Relaxed structures from a DFT study of an O vacancy in amorphous In-Ga oxide (In:Ga = 3:1)

They can include metastable forms and reference structures, such as a clean host or a free molecule. Learned potentials proposed many of the starting structures, and made any amorphous part.

A periodic cell (Ga18In54O107), relaxed in r2SCAN:
179
Lattice="13.2457 0 0 0 13.2457 0 0 0 13.2457" pbc="T T T"
O 5.635 11.863 0.012
O 10.04 4.966 0.113
In 3.666 8.286 0.068
In 13.062 11.318 0.246
O 1.881 11.263 0.289
O 6.436 1.283 0.361
Ga 7.224 8.474 0.37
O 3.474 0.143 0.49
In 12.08 5.003 0.586
In 12.88 1.67 0.703
O 11.427 10.007 0.7
O 3.518 6.082 0.934
O 6.367 3.872 1
O 11.827 13.076 0.968
In 8.135 5.165 1.071
In 9.708 0.428 1.18
O 8.98 2.489 1.38
O 1.033 5.14 1.509
In 12.231 8.193 1.706
In 5.251 13.14 1.677
In 9.386 10.169 1.792
O 8.546 12.106 1.814
Ga 7.172 2.349 1.947
O 1.038 8.462 1.91
O 12.221 3.344 1.973
O 3.962 8.778 2.049
In 2.106 12.502 1.974
O 7.429 9.111 2.066
O 0.884 0.978 2.222
In 4.939 5.098 2.187
O 11.863 6.182 2.359
In 2.731 2.318 2.467
O 6.733 6.145 2.487
O 0.259 11.398 2.486
In 2.086 6.817 2.591
O 10.344 8.417 2.768
O 6.63 0.886 3.026
O 9.391 4.946 2.956
O 5.622 11.551 3.004
Ga 0.176 4.372 3.148
Ga 4.464 10.153 3.111
In 12.018 12.711 3.145
O 3.536 0.492 3.188
O 10.437 0.912 3.174
In 10.392 3.019 3.2
O 4.304 3.434 3.439
Ga 10.345 6.54 3.419
O 2.898 11.126 3.534
O 10.662 11.077 3.458
O 7.103 3.342 3.649
O 3.686 6.005 3.678
In 1.104 9.873 3.679
In 7.537 12.191 3.671
O 1.572 3.207 3.936
In 7.043 8.412 3.94
O 0.931 5.787 4.125
O 12.63 8.653 4.102
In 7.601 5.264 4.226
Ga 11.015 9.491 4.273
O 12.296 3.532 4.431
O 8.703 7.155 4.351
O 7.913 10.273 4.548
In 5.59 2.224 4.655
O 5.136 9.291 4.677
O 2.109 8.399 4.817
O 12.478 0.332 4.995
In 3.364 12.689 5.049
In 2.935 4.408 5.103
In 4 7.464 5.138
O 11.119 6.277 5.185
O 6.091 6.806 5.212
O 9.824 2.89 5.296
In 0.419 2.082 5.384
O 5.263 0.279 5.466
In 0.054 7.042 5.477
O 8.518 12.856 5.542
O 0.826 10.89 5.623
In 10.436 0.852 5.934
O 10.319 9.24 5.934
O 1.921 0.655 6.091
In 11.47 4.264 6.124
O 4.305 3.185 6.259
O 8.151 5.331 6.306
O 2.847 6.074 6.327
In 9.532 7.274 6.289
In 8.809 10.748 6.348
O 6.783 2.437 6.534
O 3.444 11.212 6.608
O 1.565 3.388 6.741
In 1.973 9.504 6.746
In 0.025 12.455 6.652
In 6.858 0.213 6.763
In 5.21 10.051 6.784
O 12.099 2.135 6.921
Ga 6.769 6.468 6.927
O 11.126 12.282 6.937
O 0.283 8.337 7.05
In 8.643 3.341 7.063
O 12.922 5.525 7.136
O 3.926 8.422 7.112
O 6.821 11.219 7.249
O 7.697 7.996 7.366
In 2.97 1.99 7.587
Ga 5.77 3.621 7.684
O 9.389 1.471 7.761
O 5.484 5.503 7.776
O 10.405 4.261 7.899
Ga 0.939 4.496 8.088
In 3.652 6.514 8.17
O 10.357 7.38 8.209
O 9.357 10.378 8.336
O 4.045 0.415 8.43
In 12.014 8.647 8.362
O 0.924 12.512 8.546
Ga 10.69 11.61 8.614
O 7.45 3.854 8.747
In 3.06 11.901 8.661
O 6.801 0.233 8.789
In 11.225 2.338 8.841
O 4.729 2.805 8.936
O 4.741 10.469 8.987
O 12.159 10.555 9.012
O 2.37 5.151 9.082
In 11.503 5.686 9.053
O 2.117 9.807 9.054
In 8.657 8.42 9.282
O 12.844 4.026 9.356
O 1.931 2.352 9.537
In 6.515 11.468 9.535
O 12.743 7.237 9.718
O 10.275 13.028 9.679
In 8.497 0.982 9.827
Ga 5.16 1.111 9.858
O 4.36 7.533 9.865
Ga 3.718 9.248 9.987
Ga 8.394 4.63 10.132
O 7.761 6.568 10.15
O 9.594 2.731 10.22
In 0.596 10.873 10.24
In 3.485 3.829 10.337
In 0.991 0.614 10.36
O 12.293 1.419 10.369
O 7.503 9.812 10.374
O 10.122 5.305 10.551
O 2.299 12.184 10.685
O 5.11 12.679 10.807
O 10.099 8.501 10.911
O 6.762 1.544 10.961
In 5.917 6.702 11.078
In 0.269 3.41 11.235
O 7.831 12.372 11.201
O 5.128 4.82 11.288
Ga 11.165 13.087 11.315
O 4.287 2.122 11.456
In 0.162 7.457 11.631
Ga 8.618 10.739 11.582
O 10.418 11.182 11.625
O 12.875 12.354 11.565
O 13.055 9.579 11.717
O 3.602 9.725 11.74
O 7.961 4.113 11.915
In 9.817 6.726 12.027
O 2.279 4.025 12.054
Ga 11.17 9.501 12.086
In 6.117 3.133 12.206
O 0.094 5.4 12.192
Ga 6.436 13.184 12.178
O 1.051 1.62 12.319
In 9.85 3.051 12.297
In 3.648 11.772 12.306
O 9.99 0.87 12.387
O 2.068 7.243 12.394
O 11.948 3.086 12.641
O 5.689 7.963 12.729
O 11.647 7.535 12.932
In 2.966 2.139 13.053
Ga 1.984 5.502 13.117
O 8.546 9.716 13.093
O 8.158 6.928 13.231

A periodic cell (Ga18In54O107), relaxed in HSE06:
179
Lattice="13.2457 0 0 0 13.2457 0 0 0 13.2457" pbc="T T T"
O 8.193 6.917 0.004
O 5.596 11.873 0.006
O 10.043 4.942 0.093
In 3.681 8.282 0.067
O 6.423 1.275 0.348
O 1.847 11.292 0.294
In 13.042 11.348 0.261
Ga 7.236 8.448 0.374
O 3.459 0.143 0.491
In 12.067 4.985 0.61
In 12.887 1.673 0.703
O 11.444 10.008 0.686
O 3.524 6.076 0.946
O 6.374 3.861 0.989
O 11.844 13.089 0.987
In 8.14 5.144 1.061
In 9.72 0.431 1.185
O 8.973 2.473 1.393
O 1.047 5.13 1.537
In 12.222 8.201 1.692
In 5.236 13.145 1.665
In 9.38 10.168 1.78
O 8.569 12.11 1.828
Ga 7.168 2.344 1.944
O 1.015 8.448 1.949
O 12.227 3.347 1.985
O 3.96 8.818 2.021
In 2.096 12.513 1.98
O 7.447 9.077 2.071
O 0.905 1.001 2.198
In 4.936 5.093 2.189
O 11.84 6.207 2.329
In 2.746 2.323 2.471
O 6.737 6.101 2.476
O 0.261 11.416 2.515
In 2.067 6.806 2.604
O 10.351 8.428 2.759
O 9.405 4.938 2.949
O 6.615 0.884 3.013
O 5.618 11.561 2.986
Ga 4.454 10.168 3.11
O 3.526 0.493 3.188
O 10.459 0.921 3.155
In 10.4 3.011 3.209
Ga 0.201 4.353 3.165
In 12.01 12.711 3.162
Ga 10.343 6.544 3.414
O 10.668 11.076 3.432
O 4.314 3.442 3.453
O 2.891 11.141 3.543
O 7.103 3.337 3.65
O 3.678 6.015 3.671
In 1.096 9.878 3.693
In 7.526 12.198 3.657
O 1.595 3.209 3.952
In 7.053 8.426 3.953
O 0.904 5.799 4.132
O 12.623 8.667 4.134
In 7.618 5.258 4.204
O 8.709 7.15 4.347
Ga 11.007 9.5 4.26
O 12.312 3.524 4.442
O 7.882 10.29 4.537
In 5.605 2.235 4.664
O 5.127 9.3 4.671
O 2.118 8.417 4.821
O 12.489 0.343 5
In 3.367 12.706 5.047
In 2.965 4.401 5.109
In 4.002 7.474 5.127
O 11.118 6.273 5.184
O 6.101 6.838 5.202
O 9.845 2.872 5.301
In 0.431 2.087 5.402
O 5.259 0.297 5.467
In 0.024 7.046 5.476
O 8.503 12.843 5.55
O 0.812 10.876 5.647
O 10.264 9.255 5.891
In 10.458 0.859 5.968
O 1.927 0.66 6.091
In 11.484 4.255 6.127
O 4.316 3.176 6.263
O 8.146 5.305 6.27
O 2.901 6.065 6.312
In 9.553 7.289 6.283
In 8.757 10.735 6.34
O 6.793 2.431 6.548
O 3.423 11.232 6.611
In 1.965 9.499 6.744
In 0.044 12.46 6.65
In 6.848 0.203 6.758
O 1.579 3.383 6.753
In 5.165 10.068 6.776
O 12.112 2.151 6.933
Ga 6.788 6.453 6.899
O 11.168 12.319 6.959
In 8.653 3.338 7.06
O 12.925 5.505 7.147
O 0.298 8.307 7.062
O 3.913 8.431 7.107
O 6.784 11.202 7.238
O 7.744 7.949 7.372
In 2.982 1.994 7.588
Ga 5.783 3.621 7.693
O 9.408 1.484 7.765
O 5.499 5.505 7.759
O 10.415 4.257 7.889
Ga 0.942 4.481 8.103
In 3.669 6.509 8.156
O 10.4 7.394 8.195
O 9.351 10.38 8.298
O 4.037 0.42 8.439
In 12.075 8.615 8.415
O 0.924 12.519 8.547
Ga 10.689 11.594 8.595
O 7.468 3.878 8.735
In 3.047 11.912 8.667
O 6.818 0.207 8.777
In 11.228 2.339 8.844
O 4.736 2.807 8.94
In 11.494 5.672 9.048
O 4.722 10.483 8.993
O 12.154 10.536 9.011
O 2.394 5.143 9.064
O 2.104 9.825 9.059
In 8.674 8.421 9.276
O 12.851 4.025 9.386
O 1.942 2.349 9.527
In 6.499 11.468 9.538
O 12.749 7.187 9.749
O 10.234 12.983 9.684
In 8.493 0.974 9.819
Ga 5.152 1.112 9.863
O 4.338 7.543 9.853
Ga 3.699 9.261 9.988
Ga 8.356 4.677 10.137
O 9.612 2.695 10.22
O 7.726 6.584 10.152
In 0.582 10.895 10.241
O 12.279 1.375 10.342
In 3.486 3.826 10.338
O 7.523 9.829 10.342
In 0.987 0.632 10.352
O 10.092 5.327 10.529
O 2.283 12.198 10.687
O 5.1 12.683 10.802
O 6.752 1.541 10.942
O 10.087 8.49 10.914
In 5.883 6.705 11.06
O 7.809 12.366 11.216
In 0.275 3.44 11.264
O 5.138 4.815 11.268
Ga 11.158 13.088 11.295
O 4.285 2.136 11.468
Ga 8.612 10.74 11.582
O 10.408 11.169 11.633
O 12.858 12.344 11.573
In 0.169 7.45 11.652
O 13.052 9.559 11.672
O 3.604 9.725 11.748
O 7.964 4.093 11.9
O 2.276 4.044 12.045
In 9.835 6.722 12.034
Ga 11.182 9.501 12.067
In 6.121 3.126 12.198
O 0.089 5.404 12.244
Ga 6.415 13.179 12.175
O 1.046 1.645 12.304
In 9.858 3.04 12.272
In 3.621 11.774 12.312
O 10.014 0.869 12.405
O 2.062 7.244 12.431
O 11.953 3.078 12.645
O 5.699 7.938 12.727
O 11.646 7.553 12.918
In 2.96 2.141 13.056
Ga 1.99 5.498 13.143
O 8.522 9.723 13.097

A periodic cell (Ga18In54O107), relaxed in r2SCAN:
179
Lattice="13.2457 0 0 0 13.2457 0 0 0 13.2457" pbc="T T T"
O 10.008 4.997 0.06
In 3.599 8.284 0.059
In 13.089 11.34 0.249
O 1.905 11.333 0.318
O 6.505 1.184 0.352
Ga 7.169 8.447 0.381
O 3.497 0.253 0.526
In 12.021 4.998 0.664
O 11.433 10.067 0.719
In 12.872 1.699 0.805
O 3.414 6.192 0.921
O 6.412 3.789 0.963
In 8.063 5.175 1.002
O 11.849 13.106 0.995
In 9.665 0.368 1.112
O 3.545 3.322 1.159
O 8.977 2.464 1.272
O 0.96 5.099 1.48
In 12.213 8.258 1.697
In 5.278 13.114 1.663
In 9.327 10.144 1.79
O 8.489 12.071 1.779
Ga 7.174 2.299 1.887
O 1.012 8.538 1.914
In 2.127 12.555 1.998
O 1.117 1.184 2.1
In 4.757 4.925 2.052
O 3.885 8.789 2.061
O 7.401 9.047 2.083
O 11.792 6.277 2.293
O 12.122 3.401 2.363
O 6.565 6.025 2.388
O 0.265 11.511 2.507
In 2.082 6.892 2.57
In 2.817 2.295 2.773
O 10.31 8.45 2.764
O 9.318 4.989 2.87
O 6.628 0.874 3.016
O 5.641 11.514 2.97
O 10.295 0.863 3.094
In 10.074 2.965 3.14
Ga 0.255 4.433 3.134
Ga 4.439 10.156 3.106
O 3.58 0.432 3.229
In 11.887 12.669 3.161
Ga 10.28 6.561 3.361
O 10.566 11.071 3.481
O 7.321 3.249 3.636
O 2.893 11.141 3.556
O 4.394 3.425 3.704
O 3.613 5.959 3.66
In 1.077 9.962 3.719
In 7.538 12.192 3.677
O 1.509 3.302 4.045
In 7.018 8.468 3.998
In 7.486 5.285 4.126
O 0.811 5.911 4.061
O 12.613 8.745 4.099
O 8.643 7.148 4.301
Ga 10.962 9.488 4.282
O 7.914 10.293 4.578
In 5.749 2.186 4.701
O 5.105 9.296 4.681
O 12.424 0.385 4.907
O 2.055 8.442 4.862
O 11.103 6.283 5.106
In 3.958 7.466 5.104
In 3.343 12.687 5.114
O 10.038 2.812 5.246
In 3.051 4.382 5.22
O 6.052 6.787 5.181
O 5.293 0.242 5.457
In 0.104 7.179 5.489
O 8.498 12.874 5.531
In 0.365 2.159 5.576
O 0.866 11.052 5.655
In 11.76 4.32 5.813
In 10.445 0.752 5.947
O 10.286 9.187 5.935
O 1.954 0.745 6.09
O 8.147 5.296 6.213
In 9.511 7.216 6.242
O 2.86 6.091 6.346
O 4.398 3.158 6.383
In 8.884 10.785 6.356
O 6.898 2.405 6.534
O 3.474 11.229 6.654
In 13.205 12.591 6.716
In 6.848 0.171 6.788
O 1.65 3.439 6.828
In 1.96 9.603 6.787
In 5.223 10.04 6.81
O 10.974 12.081 6.836
Ga 6.769 6.427 6.88
In 8.787 3.36 6.973
O 0.229 8.496 7.05
O 13.012 5.67 7.115
O 3.922 8.434 7.096
O 12.359 1.385 7.217
O 7.681 7.958 7.318
O 6.847 11.196 7.263
In 3.028 1.987 7.636
O 9.472 1.488 7.737
Ga 5.861 3.594 7.701
O 10.673 4.144 7.659
O 5.526 5.483 7.79
Ga 1.012 4.639 8.085
In 3.728 6.551 8.174
O 10.325 7.339 8.168
O 4.158 0.4 8.398
In 11.94 8.662 8.364
O 9.34 10.343 8.375
Ga 10.676 11.584 8.615
O 0.951 12.479 8.59
O 7.578 3.867 8.665
In 3.101 11.934 8.72
O 6.89 0.211 8.806
In 11.316 2.304 8.801
In 11.524 5.653 8.932
O 4.857 2.811 9.004
O 4.755 10.475 9.01
O 12.141 10.559 9.048
O 2.448 5.212 9.106
O 2.143 9.827 9.075
In 8.626 8.382 9.239
O 12.934 4.08 9.319
In 6.55 11.447 9.534
O 2.052 2.287 9.561
O 12.683 7.245 9.697
O 10.372 13.051 9.66
In 8.567 1.009 9.806
Ga 5.229 1.11 9.864
O 4.416 7.562 9.876
Ga 3.734 9.257 10.014
Ga 8.414 4.645 10.103
O 7.758 6.552 10.137
O 9.677 2.743 10.201
In 0.611 10.877 10.235
In 3.513 3.838 10.332
In 0.962 0.636 10.353
O 7.452 9.734 10.365
O 12.361 1.606 10.451
O 10.141 5.329 10.457
O 2.305 12.23 10.728
O 5.139 12.678 10.8
O 10.04 8.552 10.898
O 6.839 1.513 10.975
In 5.94 6.709 11.118
O 7.855 12.285 11.2
In 0.17 3.422 11.267
O 5.128 4.833 11.335
O 4.355 2.114 11.438
Ga 11.101 12.955 11.367
In 0.118 7.435 11.599
Ga 8.605 10.619 11.556
O 12.855 12.369 11.557
O 13.074 9.597 11.73
O 10.393 11.148 11.65
O 3.54 9.742 11.757
O 7.968 4.099 11.863
O 2.198 4.016 11.983
In 9.796 6.732 11.963
Ga 11.191 9.475 12.1
In 6.129 3.11 12.19
O 13.229 5.39 12.216
Ga 6.476 13.129 12.165
O 9.968 0.833 12.348
In 9.835 3.037 12.293
O 2.011 7.215 12.339
In 3.647 11.798 12.318
O 0.988 1.616 12.371
O 5.629 7.992 12.735
In 2.919 2.082 12.899
O 11.906 3.09 12.857
O 11.589 7.626 12.889
Ga 1.959 5.472 13.102
O 8.069 6.907 13.12
O 8.508 9.673 13.11
O 5.59 11.832 13.244

A periodic cell (Ga18In54O107), relaxed in HSE06:
179
Lattice="13.2457 0 0 0 13.2457 0 0 0 13.2457" pbc="T T T"
O 10.026 4.949 0.044
In 3.627 8.267 0.059
O 6.509 1.166 0.345
In 13.074 11.341 0.256
O 1.875 11.37 0.315
Ga 7.182 8.394 0.406
O 3.493 0.258 0.536
In 12.895 1.641 0.734
In 12.025 4.961 0.689
O 11.447 10.051 0.705
O 6.421 3.771 0.935
O 3.416 6.183 0.93
In 8.079 5.133 1.004
O 11.86 13.087 1.005
In 9.669 0.372 1.142
O 3.536 3.317 1.17
O 8.973 2.453 1.306
O 0.969 5.102 1.501
In 5.274 13.116 1.648
In 12.204 8.256 1.691
In 9.313 10.136 1.794
O 8.507 12.069 1.804
Ga 7.166 2.295 1.89
O 0.989 8.519 1.954
O 3.886 8.827 2.029
In 2.116 12.562 2.004
O 1.117 1.198 2.063
In 4.751 4.915 2.058
O 7.402 9.018 2.1
O 11.759 6.295 2.259
O 12.118 3.434 2.381
O 6.562 5.977 2.376
O 0.272 11.517 2.526
In 2.059 6.867 2.564
In 2.805 2.294 2.774
O 10.315 8.461 2.765
O 9.319 4.977 2.871
O 6.611 0.872 3.01
O 5.63 11.527 2.958
O 10.333 0.871 3.083
In 10.108 2.962 3.146
Ga 4.429 10.169 3.103
O 3.544 0.435 3.237
Ga 0.266 4.422 3.152
In 11.897 12.671 3.175
Ga 10.274 6.562 3.359
O 10.582 11.073 3.455
O 7.269 3.261 3.632
O 2.885 11.149 3.564
O 4.372 3.424 3.712
O 3.602 5.974 3.655
In 1.072 9.966 3.733
In 7.52 12.197 3.672
In 7.021 8.479 4.018
O 1.518 3.302 4.053
In 7.494 5.286 4.111
O 0.785 5.921 4.062
O 12.609 8.762 4.134
O 8.643 7.148 4.3
Ga 10.958 9.502 4.276
O 7.886 10.309 4.573
In 5.741 2.202 4.71
O 5.094 9.302 4.674
O 12.429 0.393 4.913
O 2.053 8.457 4.88
O 11.094 6.284 5.103
In 3.952 7.477 5.093
In 3.329 12.704 5.116
O 10.024 2.789 5.242
In 3.061 4.379 5.223
O 6.059 6.815 5.177
O 5.274 0.268 5.463
In 0.104 7.197 5.487
O 8.483 12.862 5.539
In 0.359 2.177 5.595
O 0.856 11.056 5.675
In 11.776 4.337 5.82
O 10.236 9.21 5.903
In 10.459 0.76 5.965
O 1.953 0.761 6.094
O 8.144 5.278 6.183
In 9.53 7.235 6.235
O 2.906 6.088 6.333
O 4.406 3.164 6.389
In 8.838 10.781 6.353
O 6.903 2.402 6.541
O 3.452 11.251 6.659
In 13.206 12.604 6.717
In 6.831 0.167 6.778
O 1.662 3.451 6.829
In 1.951 9.616 6.79
In 5.179 10.061 6.804
O 11 12.108 6.848
Ga 6.79 6.416 6.856
In 8.797 3.361 6.962
O 13.024 5.691 7.109
O 3.91 8.447 7.092
O 0.244 8.491 7.062
O 12.361 1.392 7.219
O 6.807 11.186 7.247
O 7.728 7.916 7.328
In 3.039 1.996 7.628
O 9.489 1.503 7.741
Ga 5.877 3.595 7.706
O 10.687 4.147 7.654
O 5.547 5.488 7.781
Ga 1.028 4.663 8.078
In 3.754 6.554 8.157
O 10.368 7.365 8.154
O 4.146 0.405 8.405
In 11.997 8.645 8.406
O 9.314 10.365 8.354
Ga 10.666 11.581 8.6
O 0.942 12.488 8.595
O 7.604 3.882 8.656
In 3.088 11.948 8.728
O 6.911 0.186 8.788
In 11.33 2.318 8.796
In 11.524 5.656 8.928
O 4.878 2.81 9.006
O 4.736 10.494 9.015
O 2.485 5.213 9.083
O 2.129 9.854 9.085
O 12.118 10.548 9.061
In 8.645 8.378 9.238
O 12.963 4.136 9.325
O 2.09 2.287 9.546
In 6.541 11.444 9.531
O 12.689 7.224 9.728
O 10.352 13.028 9.681
In 8.568 1.024 9.768
Ga 5.224 1.11 9.864
O 4.396 7.58 9.862
Ga 3.716 9.275 10.015
Ga 8.39 4.687 10.102
O 7.73 6.563 10.145
O 9.714 2.706 10.206
In 0.587 10.907 10.236
In 0.971 0.659 10.333
In 3.521 3.833 10.324
O 7.45 9.727 10.334
O 12.429 1.682 10.411
O 10.121 5.349 10.432
O 2.286 12.238 10.733
O 5.132 12.683 10.792
O 10.02 8.523 10.914
O 6.846 1.501 10.954
In 5.904 6.711 11.083
O 7.828 12.253 11.214
In 0.186 3.445 11.262
O 5.145 4.824 11.3
O 4.37 2.126 11.445
Ga 11.028 12.869 11.397
In 0.13 7.426 11.618
Ga 8.561 10.586 11.571
O 12.809 12.372 11.565
O 13.067 9.589 11.699
O 10.35 11.1 11.666
O 7.988 4.074 11.843
O 3.561 9.736 11.77
O 2.208 4.025 11.976
In 9.821 6.707 11.982
Ga 11.195 9.452 12.09
In 6.151 3.106 12.166
Ga 6.463 13.122 12.157
O 1.026 1.618 12.342
In 9.86 3.014 12.272
O 13.235 5.383 12.253
In 3.624 11.797 12.322
O 9.985 0.815 12.387
O 2.01 7.216 12.369
O 5.652 7.936 12.74
In 2.94 2.086 12.9
O 11.928 3.065 12.863
O 11.6 7.626 12.876
Ga 1.961 5.465 13.114
O 8.474 9.662 13.131
O 8.14 6.887 13.183
O 5.554 11.84 13.233
